Relaxed surfaces of AlTa2O6 (P42/mnm)

Miller indices refer to the conventional cell with roughly a = 4.7 Å, c = 9.1 Å. A slab's termination, or an adsorbate's site, needn't be the most stable one. Unless it was free, the lattice is the bulk crystal's, which may come from another functional.

A (110) slab (8 Al, 48 O and 16 Ta atoms, net moment 4 μB), relaxed in r2SCAN:
72
Lattice="6.5499 0 0 0 8.9798 0 0 0 27.5298" pbc="T T F"
O 0 0 7.439
O 0 3.036 7.537
O 0 5.944 7.537
O 2.061 1.45 8.65
O 4.489 1.45 8.65
Ta 0 1.539 8.58
O 1.96 4.49 8.645
O 4.59 4.49 8.645
Ta 0 7.441 8.58
O 2.061 7.53 8.65
O 4.489 7.53 8.65
Al 0 4.49 8.662
Al 3.275 0 8.93
Ta 3.275 3.027 9.084
Ta 3.275 5.953 9.084
O 0 0 10.04
O 0 3.053 10.04
O 0 5.927 10.04
O 3.275 0 10.693
O 3.275 3.074 10.906
O 3.275 5.906 10.906
Al 0 0 11.906
O 1.29 1.452 12.019
O 5.26 1.452 12.019
Ta 0 3.036 12.05
Ta 0 5.943 12.05
O 1.29 7.528 12.019
O 5.26 7.528 12.019
O 1.415 4.49 12.109
O 5.135 4.49 12.109
Ta 3.275 1.329 12.226
Ta 3.275 7.651 12.226
Al 3.275 4.49 12.318
O 3.275 3.03 13.483
O 3.275 5.95 13.483
O 3.275 0 13.726
O 0 0 13.803
O 0 3.03 14.046
O 0 5.95 14.046
Al 0 4.49 15.212
Ta 0 1.329 15.303
Ta 0 7.651 15.303
O 1.86 4.49 15.421
O 4.69 4.49 15.421
O 1.985 1.452 15.511
O 4.565 1.452 15.511
Ta 3.275 3.036 15.48
Ta 3.275 5.943 15.48
O 1.985 7.528 15.511
O 4.565 7.528 15.511
Al 3.275 0 15.624
O 0 3.074 16.624
O 0 5.906 16.624
O 0 0 16.837
O 3.275 0 17.49
O 3.275 3.053 17.489
O 3.275 5.927 17.489
Ta 0 3.027 18.446
Ta 0 5.953 18.446
Al 0 0 18.599
O 1.214 1.45 18.88
O 5.336 1.45 18.88
Ta 3.275 1.539 18.95
O 1.315 4.49 18.884
Al 3.275 4.49 18.868
O 5.235 4.49 18.884
Ta 3.275 7.441 18.95
O 1.214 7.53 18.88
O 5.336 7.53 18.88
O 3.275 3.036 19.993
O 3.275 5.944 19.993
O 3.275 0 20.091

A (100) slab (6 Al, 36 O and 12 Ta atoms), relaxed in r2SCAN:
54
Lattice="4.6315 0 0 0 8.9798 0 0 0 28.4621" pbc="T T F"
O 1.702 0 7.423
O 1.729 3.022 7.462
O 1.729 5.958 7.462
Al 2.295 4.49 8.432
Ta 2.165 1.547 8.494
Ta 2.165 7.432 8.494
O 3.374 0 9.247
O 3.368 3.037 9.221
O 3.368 5.942 9.221
O 1.086 4.49 9.744
O 0.89 1.44 9.83
O 0.89 7.54 9.83
Al 4.502 0 10.754
Ta 4.608 3.159 10.793
Ta 4.608 5.821 10.793
O 3.615 1.441 11.588
O 3.615 7.538 11.588
O 3.486 4.49 11.775
O 1.223 0 12.07
O 1.337 3.048 12.2
O 1.337 5.932 12.2
Ta 2.267 1.446 13.046
Ta 2.267 7.534 13.046
Al 2.258 4.49 13.131
O 3.251 0 14.038
O 3.159 3.039 13.986
O 3.159 5.941 13.986
O 0.935 4.49 14.424
O 0.843 1.451 14.476
O 0.843 7.529 14.476
Al 4.574 0 15.332
Ta 4.582 3.044 15.416
Ta 4.582 5.936 15.416
O 3.652 1.442 16.263
O 3.652 7.537 16.263
O 3.539 4.49 16.393
O 1.17 0 16.688
O 1.3 3.048 16.874
O 1.3 5.931 16.874
Ta 2.292 1.331 17.669
Al 2.186 4.49 17.708
Ta 2.292 7.649 17.669
O 3.206 3.05 18.632
O 3.206 5.93 18.632
O 3.403 0 18.718
O 1.053 1.453 19.243
O 1.058 4.49 19.216
O 1.053 7.527 19.243
Al 4.611 0 20.031
Ta 4.481 2.943 19.968
Ta 4.481 6.037 19.968
O 4.044 1.468 21
O 4.017 4.49 21.039
O 4.044 7.512 21

A (110) slab (12 Al, 72 O and 24 Ta atoms, net moment 4 μB), relaxed in r2SCAN with the first 36 atoms held:
108
Lattice="6.5499 0 0 0 8.9798 0 0 0 34.0797" pbc="T T F"
O 0 0 14
O 0 3.051 14.127
O 0 5.928 14.127
Al 3.275 0 15.402
Ta 0 1.444 15.402
O 2 1.439 15.402
O 4.55 1.439 15.402
Ta 3.275 3.046 15.402
Al 0 4.49 15.402
O 1.873 4.49 15.402
O 4.677 4.49 15.402
Ta 3.275 5.934 15.402
Ta 0 7.536 15.402
O 2 7.541 15.402
O 4.55 7.541 15.402
O 0 3.051 16.678
O 0 5.928 16.678
O 0 0 16.805
O 3.275 0 17.275
O 3.275 3.051 17.402
O 3.275 5.928 17.402
Al 0 0 18.677
O 1.275 1.439 18.677
Ta 3.275 1.444 18.677
O 5.275 1.439 18.677
Ta 0 3.046 18.677
O 1.402 4.49 18.677
Al 3.275 4.49 18.677
O 5.148 4.49 18.677
Ta 0 5.934 18.677
O 1.275 7.541 18.677
Ta 3.275 7.536 18.677
O 5.275 7.541 18.677
O 3.275 3.051 19.953
O 3.275 5.928 19.953
O 3.275 0 20.08
O 0 0 7.481
O 0 3.036 7.583
O 0 5.944 7.583
O 2.063 1.448 8.63
O 4.487 1.448 8.63
Ta 0 1.537 8.624
O 1.958 4.49 8.641
O 4.592 4.49 8.641
Ta 0 7.442 8.624
O 2.063 7.532 8.63
O 4.487 7.532 8.63
Al 0 4.49 8.706
Al 3.275 0 8.879
Ta 3.275 3.025 9.055
Ta 3.275 5.955 9.055
O 0 0 10.087
O 0 3.046 10.092
O 0 5.934 10.092
O 3.275 0 10.639
O 3.275 3.087 10.879
O 3.275 5.892 10.879
Al 0 0 11.99
O 1.278 1.439 12.068
O 5.272 1.439 12.068
Ta 0 3.039 12.119
O 1.409 4.49 12.118
O 5.141 4.49 12.118
Ta 0 5.941 12.119
O 1.278 7.54 12.068
O 5.272 7.54 12.068
Ta 3.275 1.34 12.154
Ta 3.275 7.64 12.154
Al 3.275 4.49 12.278
O 3.275 3.032 13.416
O 3.275 5.948 13.416
O 3.275 0 13.61
O 0 0 20.47
O 0 3.032 20.664
O 0 5.948 20.664
Al 0 4.49 21.802
Ta 0 1.34 21.925
Ta 0 7.64 21.925
O 1.997 1.439 22.012
O 4.552 1.439 22.012
Ta 3.275 3.039 21.961
O 1.866 4.49 21.962
O 4.684 4.49 21.962
Ta 3.275 5.941 21.961
O 1.997 7.54 22.012
O 4.552 7.54 22.012
Al 3.275 0 22.09
O 0 3.087 23.201
O 0 5.892 23.201
O 0 0 23.441
O 3.275 0 23.993
O 3.275 3.046 23.987
O 3.275 5.934 23.987
Ta 0 3.025 25.024
Ta 0 5.955 25.024
Al 0 0 25.201
O 1.317 4.49 25.439
Al 3.275 4.49 25.373
O 5.233 4.49 25.439
O 1.212 1.448 25.45
O 5.338 1.448 25.45
Ta 3.275 1.537 25.455
Ta 3.275 7.442 25.455
O 1.212 7.532 25.45
O 5.338 7.532 25.45
O 3.275 3.036 26.496
O 3.275 5.944 26.496
O 3.275 0 26.598
